Relaxed crystal structures

TaCu2Si2 (P-3m1), relaxed in r2SCAN:
{"group": "P-3m1", "cell": {"a": 3.844, "c": 5.834}, "sites": [["Ta", "1a", 0, 0, 0], ["Cu", "2d", "1/3", "2/3", 0.6647], ["Si", "2d", "1/3", "2/3", 0.2534]]}

Ta2Cu2In (P4/nmm), relaxed in r2SCAN:
{"group": "P4/nmm", "origin": 2, "cell": {"a": 2.888, "c": 19.581}, "sites": [["In", "2c", 0.25, 0.25, 0.0708], ["Ta", "2c", 0.25, 0.25, 0.8136], ["Ta", "2c", 0.25, 0.25, 0.301], ["Cu", "2c", 0.25, 0.25, 0.6061], ["Cu", "2c", 0.25, 0.25, 0.4646]]}

TaIn (P4/nmm), no spin, relaxed in r2SCAN:
{"group": "P4/nmm", "origin": 2, "cell": {"a": 2.944, "c": 9.432}, "sites": [["In", "2c", 0.25, 0.25, 0.1463], ["Ta", "2c", 0.25, 0.25, 0.6167]]}

Hf3Cu2Sn (P4/nmm), relaxed in r2SCAN:
{"group": "P4/nmm", "origin": 2, "cell": {"a": 3.218, "c": 22.324}, "sites": [["Sn", "2c", 0.25, 0.25, 0.0664], ["Hf", "2c", 0.25, 0.25, 0.832], ["Hf", "2c", 0.25, 0.25, 0.2595], ["Cu", "2c", 0.25, 0.25, 0.6705], ["Cu", "2c", 0.25, 0.25, 0.3842], ["Hf", "2c", 0.25, 0.25, 0.5453]]}

Hf3Cu2Sn (Cmcm), no spin, relaxed in r2SCAN:
{"group": "Cmcm", "cell": {"a": 3.221, "b": 44.068, "c": 3.231}, "sites": [["Sn", "4c", 0, 0.0319, 0.25], ["Hf", "4c", 0, 0.418, 0.25], ["Hf", "4c", 0, 0.1286, 0.25], ["Cu", "4c", 0, 0.3361, 0.25], ["Cu", "4c", 0, 0.1916, 0.25], ["Hf", "4c", 0, 0.2728, 0.25]]}

Hf8Cu5Pb2 (Cmmm), relaxed in r2SCAN:
{"group": "Cmmm", "cell": {"a": 3.242, "b": 56.25, "c": 3.227}, "sites": [["Cu", "2a", 0, 0, 0], ["Hf", "4j", 0, 0.4698, 0.5], ["Hf", "4i", 0, 0.0662, 0], ["Cu", "4j", 0, 0.4062, 0.5], ["Cu", "4i", 0, 0.1156, 0], ["Hf", "4j", 0, 0.3569, 0.5], ["Hf", "4i", 0, 0.1791, 0], ["Pb", "4j", 0, 0.2783, 0.5]]}

Hf4Cu3Bi (I4/mmm), relaxed in r2SCAN:
{"group": "I4/mmm", "cell": {"a": 3.25, "c": 60.367}, "sites": [["Bi", "4e", 0, 0, 0.0371], ["Hf", "4e", 0, 0, 0.4239], ["Hf", "4e", 0, 0, 0.11], ["Cu", "4e", 0, 0, 0.3647], ["Cu", "4e", 0, 0, 0.1556], ["Hf", "4e", 0, 0, 0.3188], ["Hf", "4e", 0, 0, 0.2143], ["Cu", "4e", 0, 0, 0.2601]]}

Hf4Cu3Bi (Cmcm), no spin, relaxed in r2SCAN:
{"group": "Cmcm", "cell": {"a": 3.246, "b": 59.924, "c": 3.256}, "sites": [["Bi", "4c", 0, 0.0356, 0.25], ["Hf", "4c", 0, 0.4251, 0.25], ["Hf", "4c", 0, 0.109, 0.25], ["Cu", "4c", 0, 0.3655, 0.25], ["Cu", "4c", 0, 0.155, 0.25], ["Hf", "4c", 0, 0.3192, 0.25], ["Hf", "4c", 0, 0.214, 0.25], ["Cu", "4c", 0, 0.2602, 0.25]]}

Ta8Cu7Hg2 (I4/mmm), relaxed in r2SCAN:
{"group": "I4/mmm", "cell": {"a": 2.827, "c": 66.706}, "sites": [["Cu", "2a", 0, 0, 0], ["Cu", "4e", 0, 0, 0.4782], ["Ta", "4e", 0, 0, 0.0501], ["Ta", "4e", 0, 0, 0.4158], ["Cu", "4e", 0, 0, 0.1123], ["Cu", "4e", 0, 0, 0.3658], ["Ta", "4e", 0, 0, 0.1623], ["Ta", "4e", 0, 0, 0.3038], ["Hg", "4e", 0, 0, 0.2309]]}

Hf3TaCu3Pb (I4/mmm), relaxed in r2SCAN:
{"group": "I4/mmm", "cell": {"a": 3.221, "c": 57.771}, "sites": [["Pb", "4e", 0, 0, 0.0304], ["Ta", "4e", 0, 0, 0.4311], ["Hf", "4e", 0, 0, 0.1024], ["Cu", "4e", 0, 0, 0.3709], ["Cu", "4e", 0, 0, 0.15], ["Hf", "4e", 0, 0, 0.3226], ["Hf", "4e", 0, 0, 0.2123], ["Cu", "4e", 0, 0, 0.2606]]}

Hf4Cu3Sb (I4/mmm), relaxed in r2SCAN:
{"group": "I4/mmm", "cell": {"a": 3.22, "c": 60.544}, "sites": [["Sb", "4e", 0, 0, 0.0374], ["Hf", "4e", 0, 0, 0.4255], ["Hf", "4e", 0, 0, 0.1088], ["Cu", "4e", 0, 0, 0.3655], ["Cu", "4e", 0, 0, 0.1547], ["Hf", "4e", 0, 0, 0.3193], ["Hf", "4e", 0, 0, 0.214], ["Cu", "4e", 0, 0, 0.2601]]}

Hf4TaCu3Tl (Cmcm), relaxed in r2SCAN:
{"group": "Cmcm", "cell": {"a": 3.236, "b": 64.001, "c": 3.228}, "sites": [["Tl", "4c", 0, 0.0213, 0.25], ["Hf", "4c", 0, 0.4419, 0.25], ["Hf", "4c", 0, 0.0899, 0.25], ["Cu", "4c", 0, 0.3859, 0.25], ["Cu", "4c", 0, 0.1332, 0.25], ["Hf", "4c", 0, 0.3425, 0.25], ["Ta", "4c", 0, 0.1868, 0.25], ["Hf", "4c", 0, 0.2838, 0.25], ["Cu", "4c", 0, 0.2405, 0.25]]}

Hf8Cu5Pb2 (Cmmm), relaxed in SCAN:
{"group": "Cmmm", "cell": {"a": 3.218, "b": 55.644, "c": 3.196}, "sites": [["Cu", "2a", 0, 0, 0], ["Hf", "4j", 0, 0.4699, 0.5], ["Hf", "4i", 0, 0.0661, 0], ["Cu", "4j", 0, 0.4063, 0.5], ["Cu", "4i", 0, 0.1157, 0], ["Hf", "4j", 0, 0.357, 0.5], ["Hf", "4i", 0, 0.1792, 0], ["Pb", "4j", 0, 0.2784, 0.5]]}

Hf8Cu5Pb2H2 (Cmmm), no spin, relaxed in r2SCAN:
{"group": "Cmmm", "cell": {"a": 3.245, "b": 56.845, "c": 3.235}, "sites": [["Cu", "2a", 0, 0, 0], ["Hf", "4j", 0, 0.4701, 0.5], ["Hf", "4i", 0, 0.0654, 0], ["Cu", "4j", 0, 0.4071, 0.5], ["Cu", "4i", 0, 0.1143, 0], ["Hf", "4j", 0, 0.3589, 0.5], ["Hf", "4i", 0, 0.1819, 0], ["Pb", "4j", 0, 0.2782, 0.5], ["H", "4j", 0, 0.1619, 0.5]]}

Hf8Cu5Pb2 (I4/mmm), relaxed in r2SCAN:
{"group": "I4/mmm", "cell": {"a": 3.212, "c": 55.445}, "sites": [["Cu", "2a", 0, 0, 0], ["Hf", "4e", 0, 0, 0.4708], ["Cu", "4e", 0, 0, 0.057], ["Cu", "4e", 0, 0, 0.4212], ["Hf", "4e", 0, 0, 0.1072], ["Hf", "4e", 0, 0, 0.3559], ["Pb", "4e", 0, 0, 0.1877], ["Hf", "4e", 0, 0, 0.2687]]}

Hf8Cu5Pb2 (P42/mnm), relaxed in r2SCAN:
{"group": "P4_2/mnm", "cell": {"a": 10.31, "c": 5.375}, "sites": [["Cu", "2a", 0, 0, 0], ["Pb", "4f", 0.3926, 0.3926, 0], ["Hf", "8i", 0.4674, 0.1282, 0], ["Cu", "8i", 0.7334, 0.0607, 0], ["Hf", "8j", 0.1794, 0.1794, 0.2486]]}

Hf8Cu5Pb2 (P4/mmm), relaxed in r2SCAN:
{"group": "P4/mmm", "cell": {"a": 3.243, "c": 27.904}, "sites": [["Hf", "2g", 0, 0, 0.1332], ["Hf", "2g", 0, 0, 0.3602], ["Hf", "2h", 0.5, 0.5, 0.0607], ["Hf", "2h", 0.5, 0.5, 0.2875], ["Cu", "1a", 0, 0, 0], ["Cu", "2g", 0, 0, 0.2326], ["Cu", "2h", 0.5, 0.5, 0.1886], ["Pb", "2h", 0.5, 0.5, 0.4431]]}
